Relaxed crystal structures

AgGa2Cl8 (C2/m), relaxed in r2SCAN+rVV10:
{"group": "C2/m", "cell": {"a": 12.018, "b": 7.431, "c": 6.534, "beta": 89.64}, "sites": [["Ag", "2a", 0, 0, 0], ["Ga", "4i", 0.209, 0, 0.3334], ["Cl", "4i", 0.1612, 0, 0.6528], ["Cl", "4i", 0.3842, 0, 0.291], ["Cl", "8j", 0.1206, 0.224, 0.1703]]}

CuAl2Cl8 (C2/m), relaxed in r2SCAN+rVV10:
{"group": "C2/m", "cell": {"a": 12.467, "b": 7.541, "c": 5.969, "beta": 91.63}, "sites": [["Cu", "2a", 0, 0, 0], ["Al", "4i", 0.1842, 0, 0.3672], ["Cl", "4i", 0.1772, 0, 0.7217], ["Cl", "4i", 0.3433, 0, 0.2653], ["Cl", "8j", 0.0859, 0.2135, 0.2173]]}

Os2OCl8 (P-1), relaxed in r2SCAN+rVV10:
{"group": "P-1", "cell": {"a": 6.232, "b": 6.216, "c": 6.657, "alpha": 90.33, "beta": 97.9, "gamma": 97.87}, "sites": [["O", "1a", 0, 0, 0], ["Os", "2i", 0.9441, 0.1008, 0.2421], ["Cl", "2i", 0.1118, 0.8066, 0.4195], ["Cl", "2i", 0.7839, 0.3849, 0.1252], ["Cl", "2i", 0.2793, 0.3101, 0.307], ["Cl", "2i", 0.6166, 0.8811, 0.2166]]}

Os2OCl8 (P-1), relaxed in HSE06+D3:
{"group": "P-1", "cell": {"a": 6.288, "b": 6.269, "c": 6.648, "alpha": 91.01, "beta": 97.02, "gamma": 98.11}, "sites": [["O", "1a", 0, 0, 0], ["Os", "2i", 0.9437, 0.0987, 0.2445], ["Cl", "2i", 0.112, 0.8113, 0.4164], ["Cl", "2i", 0.7839, 0.3761, 0.1326], ["Cl", "2i", 0.2718, 0.3089, 0.3045], ["Cl", "2i", 0.6235, 0.8776, 0.2199]]}

W2NCl8 (P-1), relaxed in r2SCAN+rVV10:
{"group": "P-1", "cell": {"a": 6.221, "b": 6.287, "c": 6.946, "alpha": 89.69, "beta": 98.79, "gamma": 97.19}, "sites": [["N", "1a", 0, 0, 0], ["W", "2i", 0.9475, 0.0957, 0.2316], ["Cl", "2i", 0.1124, 0.8037, 0.4123], ["Cl", "2i", 0.7826, 0.3856, 0.1243], ["Cl", "2i", 0.2811, 0.2955, 0.3114], ["Cl", "2i", 0.6206, 0.8851, 0.2231]]}

NiAl2Cl8 (C2/m), relaxed in r2SCAN+rVV10:
{"group": "C2/m", "cell": {"a": 12.539, "b": 7.441, "c": 5.812, "beta": 87.29}, "sites": [["Ni", "2a", 0, 0, 0], ["Al", "4i", 0.172, 0, 0.377], ["Cl", "4i", 0.1627, 0, 0.7499], ["Cl", "4i", 0.3346, 0, 0.2774], ["Cl", "8j", 0.0825, 0.2207, 0.2337]]}
